Relaxed point defects in B3AsP2 (P3m1)

Each is one defect in a periodic cell, named by the atoms that it adds and removes. Nearby atoms may have rearranged, and its site needn't be the most stable one. Unless it was free, the lattice is the bulk crystal's, which may come from another functional.

B in place of one As atom (As37B115P76, charge -2), relaxed in r2SCAN+rVV10:
228
Lattice="11.3594 8.4322 0 -1.6228 14.0537 0 3.2456 0 16.1515" pbc="T T T"
B 1.617 4.678 0.024
B 4.864 4.684 0.015
B 0 7.494 0.017
B 3.243 7.495 0.017
B 6.492 7.497 0.017
B 9.74 7.504 0.024
B 1.621 10.311 0.017
B 4.87 10.307 0.017
B 8.122 10.306 0.026
B -0.004 13.126 0.024
B 3.243 13.119 0.016
B 6.494 13.115 0.016
B 9.742 13.11 0.025
B 1.614 15.928 0.024
B 4.866 15.928 0.016
B 8.116 15.926 0.017
B 6.492 18.741 0.016
B 9.737 18.743 0.015
B -0.001 1.874 0.231
As 1.581 4.631 2.112
As 4.862 4.686 2.106
As 0 7.489 2.109
As 3.234 7.488 2.109
As 6.498 7.499 2.108
As 9.762 7.562 2.111
As 1.62 10.322 2.108
As 4.883 10.302 2.108
As 8.182 10.298 2.113
B 11.359 10.307 2.11
As 3.238 13.123 2.108
As 6.494 13.113 2.107
As 9.778 13.063 2.113
As -0.027 13.181 2.112
As 1.554 15.918 2.112
As 4.853 15.931 2.108
As 8.12 15.913 2.109
As 6.5 18.75 2.108
As 9.738 18.747 2.106
B 1.418 1.053 2.74
B 9.943 9.488 2.74
B 11.359 11.946 2.74
B 3.241 3.744 2.821
B 1.613 6.525 2.826
B 4.869 6.561 2.829
B 8.139 6.58 2.824
B 0.001 9.367 2.828
B 3.246 9.37 2.829
B 6.525 9.376 2.826
B 1.6 12.205 2.825
B 4.865 12.18 2.828
B 8.119 12.177 2.822
B 3.214 15 2.826
B 6.483 14.989 2.828
B 9.745 14.957 2.825
B 4.871 17.809 2.828
B 8.12 17.794 2.828
B 9.736 20.619 2.821
As 1.591 0.956 4.847
As 9.769 9.388 4.847
As 11.361 12.142 4.847
As 3.241 3.743 4.893
As 1.618 6.544 4.896
As 4.868 6.557 4.9
As 8.123 6.568 4.896
As 0.001 9.368 4.899
As 3.246 9.368 4.9
As 6.505 9.372 4.897
As 1.614 12.19 4.896
As 4.868 12.179 4.898
As 8.122 12.176 4.893
As 3.233 14.993 4.897
As 6.488 14.989 4.899
As 9.74 14.977 4.896
As 4.87 17.802 4.899
As 8.118 17.799 4.898
As 9.737 20.619 4.892
B 3.224 1.868 5.634
B 1.608 4.67 5.632
B 4.864 4.682 5.64
B 3.24 7.492 5.64
B 6.492 7.497 5.64
B 9.742 7.518 5.632
B 1.622 10.313 5.64
B 4.873 10.304 5.64
B 8.134 10.301 5.633
B -0.006 13.139 5.632
B 3.243 13.118 5.641
B 6.495 13.113 5.639
B 9.753 13.102 5.633
B 4.863 15.927 5.64
B 8.116 15.924 5.639
B 11.358 15.926 5.64
B 6.494 18.744 5.639
B 9.738 18.745 5.64
B 11.359 10.307 5.668
P 3.238 1.874 7.599
P 1.618 4.681 7.597
P 4.866 4.685 7.602
P 3.243 7.494 7.603
P 6.493 7.497 7.602
P 9.739 7.505 7.596
P 1.622 10.311 7.602
P 4.871 10.307 7.602
P 8.122 10.305 7.597
P 11.36 10.308 7.611
P 3.245 13.12 7.603
P 6.493 13.117 7.601
P 9.743 13.113 7.597
P 4.865 15.929 7.603
P 8.114 15.927 7.602
P 11.359 15.927 7.602
P 6.493 18.742 7.602
P 9.738 18.743 7.601
P 11.358 21.559 7.597
B 1.621 0.939 8.271
B 3.243 3.746 8.262
B 6.491 3.75 8.262
B 1.622 6.554 8.262
B 4.869 6.558 8.263
B 8.118 6.562 8.261
B 3.246 9.37 8.261
B 6.496 9.371 8.262
B 9.74 9.372 8.27
B 1.62 12.185 8.262
B 4.869 12.181 8.262
B 8.118 12.179 8.26
B 11.361 12.177 8.269
B 3.242 14.993 8.264
B 6.49 14.991 8.262
B 9.738 14.987 8.262
B 8.116 17.802 8.262
B 11.36 17.802 8.262
B 9.738 20.618 8.26
P 3.244 3.745 10.246
P 6.49 3.747 10.245
P 1.623 6.555 10.246
P 4.869 6.557 10.245
P 8.116 6.559 10.244
P 3.246 9.369 10.244
P 6.493 9.369 10.245
P 9.739 9.37 10.248
P 12.984 9.37 10.25
P 1.622 12.182 10.246
P 4.868 12.18 10.245
P 8.116 12.179 10.243
P 11.361 12.179 10.248
P 3.243 14.992 10.248
P 6.49 14.991 10.245
P 9.737 14.989 10.244
P 8.114 17.801 10.244
P 11.36 17.801 10.244
P 9.739 20.615 10.244
B 3.244 1.875 10.913
B 4.865 4.683 10.908
B 8.113 4.685 10.903
B 3.245 7.496 10.905
B 6.491 7.496 10.905
B 9.737 7.497 10.906
B 1.622 10.307 10.903
B 4.868 10.307 10.904
B 8.115 10.307 10.906
B 11.361 10.307 10.913
B 3.244 13.12 10.909
B 6.492 13.117 10.904
B 9.737 13.116 10.905
B 12.982 13.115 10.91
B 4.865 15.928 10.909
B 8.113 15.928 10.904
B 11.359 15.927 10.905
B 9.736 18.741 10.903
B 11.359 21.553 10.91
P 3.245 1.875 12.898
P 4.863 4.681 12.894
P 8.112 4.686 12.887
P 3.246 7.494 12.888
P 6.49 7.496 12.888
P 9.739 7.497 12.889
P 1.623 10.309 12.887
P 4.868 10.309 12.888
P 8.116 10.307 12.889
P 11.366 10.305 12.897
P 3.243 13.125 12.895
P 6.489 13.119 12.888
P 9.738 13.117 12.887
P 12.988 13.113 12.895
P 4.861 15.927 12.895
P 8.112 15.929 12.888
P 11.361 15.926 12.888
P 9.738 18.742 12.887
P 11.361 21.557 12.895
B 6.491 3.748 13.547
B 4.869 6.556 13.548
B 8.116 6.559 13.545
B 11.363 6.561 13.549
B 3.246 9.368 13.544
B 6.492 9.37 13.545
B 9.74 9.371 13.549
B 1.623 12.18 13.547
B 4.866 12.183 13.547
B 8.114 12.181 13.545
B 11.36 12.18 13.548
B 6.489 14.992 13.548
B 9.736 14.99 13.545
B 12.984 14.987 13.549
B 8.115 17.803 13.543
B 11.361 17.8 13.544
B 3.246 3.74 13.572
B 12.99 9.373 13.572
B 3.239 14.995 13.572
P 6.484 3.744 15.531
P 4.868 6.549 15.534
P 8.114 6.558 15.53
P 11.367 6.563 15.535
P 3.245 9.368 15.53
P 6.491 9.37 15.532
P 9.745 9.373 15.535
P 4.861 12.186 15.534
P 8.114 12.182 15.53
P 11.366 12.176 15.532
P 6.484 14.996 15.534
P 9.738 14.99 15.53
P 12.984 14.98 15.535
P 8.114 17.802 15.53
P 11.362 17.801 15.53
P 12.983 20.619 15.531
P 3.246 3.709 15.569
P 13.016 9.388 15.569
P 3.213 15.01 15.569

B in place of one P atom (As38B115P75, charge -2), relaxed in r2SCAN+rVV10:
228
Lattice="11.3594 8.4322 0 -1.6228 14.0537 0 3.2456 0 16.1515" pbc="T T T"
B 1.605 4.672 0.006
B 4.866 4.686 0.01
B -0.003 7.497 0.01
B 3.244 7.494 0.01
B 6.499 7.499 0.004
B 1.622 10.308 0.01
B 4.887 10.297 0.006
B -0.009 13.124 0.005
B 3.246 13.114 0.01
B 6.507 13.104 0.006
B 9.735 13.107 0.004
B 1.603 15.92 0.007
B 4.867 15.927 0.01
B 8.114 15.929 0.01
B 6.492 18.758 0.006
B 9.732 18.761 0.006
As 1.613 4.677 2.1
As 4.868 4.686 2.103
As -0.003 7.496 2.103
As 3.245 7.495 2.104
As 6.499 7.498 2.098
As 9.735 7.52 2.062
As 1.622 10.307 2.102
As 4.878 10.302 2.099
As 8.134 10.292 2.061
As 11.336 10.292 2.062
As -0.008 13.123 2.099
As 3.244 13.115 2.103
As 6.5 13.109 2.1
As 9.735 13.107 2.097
As 1.612 15.925 2.101
As 4.867 15.927 2.102
As 8.114 15.927 2.103
As 6.493 18.747 2.099
As 9.733 18.751 2.099
B 1.605 0.943 2.828
B 3.244 3.747 2.829
B 1.62 6.553 2.829
B 4.873 6.561 2.83
B 8.127 6.567 2.827
B -0.005 9.371 2.829
B 3.248 9.37 2.83
B 6.508 9.373 2.826
B 9.736 9.367 2.848
B 1.617 12.182 2.83
B 4.871 12.177 2.828
B 8.118 12.159 2.826
B 11.355 12.16 2.826
B 3.241 14.99 2.83
B 6.491 14.984 2.83
B 9.736 14.981 2.829
B 4.872 17.802 2.829
B 8.115 17.802 2.829
B 9.722 20.624 2.827
As 1.616 0.937 4.898
As 3.245 3.745 4.9
As 1.621 6.555 4.9
As 4.87 6.556 4.9
As 8.117 6.559 4.897
As -0.001 9.37 4.9
As 3.248 9.367 4.901
As 6.495 9.369 4.896
As 9.736 9.368 4.903
As 1.62 12.179 4.9
As 4.869 12.176 4.898
As 8.116 12.173 4.896
As 11.359 12.174 4.896
As 3.242 14.989 4.901
As 6.49 14.987 4.901
As 9.735 14.987 4.899
As 4.871 17.8 4.901
As 8.116 17.802 4.899
As 9.733 20.614 4.897
B 3.241 1.872 5.647
B 1.62 4.682 5.646
B 4.868 4.683 5.646
B 3.244 7.493 5.645
B 6.492 7.496 5.645
B 1.623 10.306 5.646
B 4.87 10.304 5.646
B -0.003 13.117 5.646
B 3.245 13.115 5.645
B 6.493 13.113 5.645
B 9.737 13.114 5.645
B 4.866 15.926 5.645
B 8.113 15.928 5.645
B 11.357 15.928 5.645
B 6.492 18.74 5.646
B 9.737 18.742 5.646
B 9.735 7.497 5.651
B 8.114 10.305 5.652
B 11.356 10.305 5.653
P 3.243 1.874 7.61
P 1.622 4.683 7.608
P 4.867 4.684 7.608
P 3.245 7.495 7.608
P 6.492 7.497 7.607
P 9.737 7.498 7.609
P 1.622 10.308 7.608
P 4.869 10.306 7.608
P 8.115 10.306 7.61
P 11.359 10.306 7.611
P 3.244 13.118 7.607
P 6.491 13.117 7.607
P 9.738 13.115 7.607
P 4.866 15.927 7.608
P 8.113 15.929 7.607
P 11.359 15.928 7.607
P 6.491 18.74 7.608
P 9.737 18.741 7.609
P 11.358 21.552 7.609
B 1.622 0.937 8.273
B 3.245 3.747 8.27
B 6.492 3.747 8.267
B 1.623 6.557 8.266
B 4.87 6.558 8.267
B 8.115 6.559 8.267
B 3.246 9.369 8.267
B 6.492 9.369 8.269
B 9.737 9.369 8.274
B 1.622 12.181 8.269
B 4.868 12.18 8.267
B 8.115 12.179 8.268
B 11.36 12.179 8.271
B 3.244 14.99 8.269
B 6.491 14.99 8.267
B 9.737 14.989 8.266
B 8.115 17.802 8.267
B 11.359 17.801 8.267
B 9.737 20.613 8.271
P 6.49 3.746 10.249
P 1.623 6.554 10.248
P 4.868 6.556 10.248
P 8.116 6.558 10.248
P 3.244 9.369 10.249
P 6.492 9.369 10.25
P 4.867 12.18 10.248
P 8.115 12.178 10.249
P 6.49 14.99 10.249
P 9.737 14.988 10.248
P 8.115 17.802 10.249
P 11.359 17.802 10.249
P 3.245 3.741 10.252
P 9.742 9.37 10.254
P 12.982 9.368 10.255
P 1.618 12.182 10.252
P 11.36 12.173 10.252
P 3.24 14.992 10.252
P 9.742 20.614 10.252
B 3.242 1.873 10.922
B 4.866 4.683 10.908
B 8.112 4.685 10.905
B 3.244 7.495 10.905
B 6.491 7.495 10.905
B 9.737 7.495 10.908
B 1.621 10.308 10.908
B 4.867 10.306 10.906
B 8.115 10.305 10.91
B 11.361 10.305 10.924
B 3.244 13.118 10.907
B 6.491 13.116 10.905
B 9.738 13.115 10.908
B 12.981 13.115 10.908
B 4.865 15.927 10.908
B 8.113 15.927 10.905
B 11.359 15.928 10.905
B 9.736 18.741 10.908
B 11.359 21.552 10.923
P 3.216 1.858 12.911
P 4.861 4.68 12.891
P 8.113 4.685 12.888
P 3.243 7.496 12.888
P 6.491 7.495 12.887
P 9.743 7.499 12.89
P 1.62 10.316 12.891
P 4.867 10.308 12.888
P 8.121 10.301 12.892
P 11.389 10.288 12.911
P 3.238 13.122 12.889
P 6.491 13.116 12.888
P 9.743 13.111 12.89
P 12.982 13.109 12.89
P 4.86 15.925 12.891
P 8.114 15.928 12.888
P 11.359 15.928 12.887
P 9.737 18.748 12.891
P 11.359 21.584 12.911
B 3.243 3.738 13.547
B 6.49 3.746 13.542
B 4.868 6.556 13.542
B 8.117 6.56 13.541
B 11.367 6.565 13.548
B 3.243 9.37 13.542
B 6.492 9.37 13.542
B 9.747 9.37 13.548
B 1.616 12.188 13.548
B 4.865 12.182 13.541
B 8.116 12.178 13.542
B 11.363 12.169 13.547
B 3.236 14.993 13.548
B 6.489 14.99 13.542
B 9.737 14.987 13.542
B 12.982 14.985 13.541
B 8.116 17.802 13.542
B 11.359 17.802 13.542
B 12.984 9.369 13.679
P 3.229 3.703 15.531
P 6.485 3.744 15.527
P 4.865 6.55 15.527
P 8.119 6.561 15.526
P 11.391 6.593 15.532
P 3.239 9.374 15.528
P 6.496 9.37 15.527
P 9.783 9.376 15.532
B 12.983 9.369 15.515
P 11.375 12.134 15.53
P 4.862 12.184 15.526
P 8.12 12.174 15.527
P 3.199 15 15.532
P 6.485 14.99 15.527
P 9.739 14.982 15.527
P 12.982 14.982 15.526
P 8.118 17.804 15.527
P 11.359 17.806 15.527
P 12.952 20.648 15.531
B 3.108 1.796 16.105
B 12.982 7.649 16.106
B 11.493 10.229 16.105
